Relaxed structures from a DFT study of the gas-phase oxidative addition MoCl4 + N2H4 → Mo(NH2)2Cl4

They can include metastable forms and fragments. Learned potentials proposed many of the starting structures.

An intermediate (4 Cl, 4 H, 1 Mo and 2 N atoms, triplet), relaxed in ωB97X-D3(BJ):
11
pbc="F F F"
Mo 1.087 -0.146 0.103
Cl 2.5 0.576 -1.49
Cl 1.949 -1.174 1.908
Cl 0.54 -2.168 -1.028
Cl 0.889 1.974 1.165
N -0.806 0.446 -0.715
H -1.065 1.428 -0.689
H -1.191 -0.086 -1.489
N -1.012 -0.202 0.544
H -1.509 -1.082 0.446
H -1.38 0.432 1.246
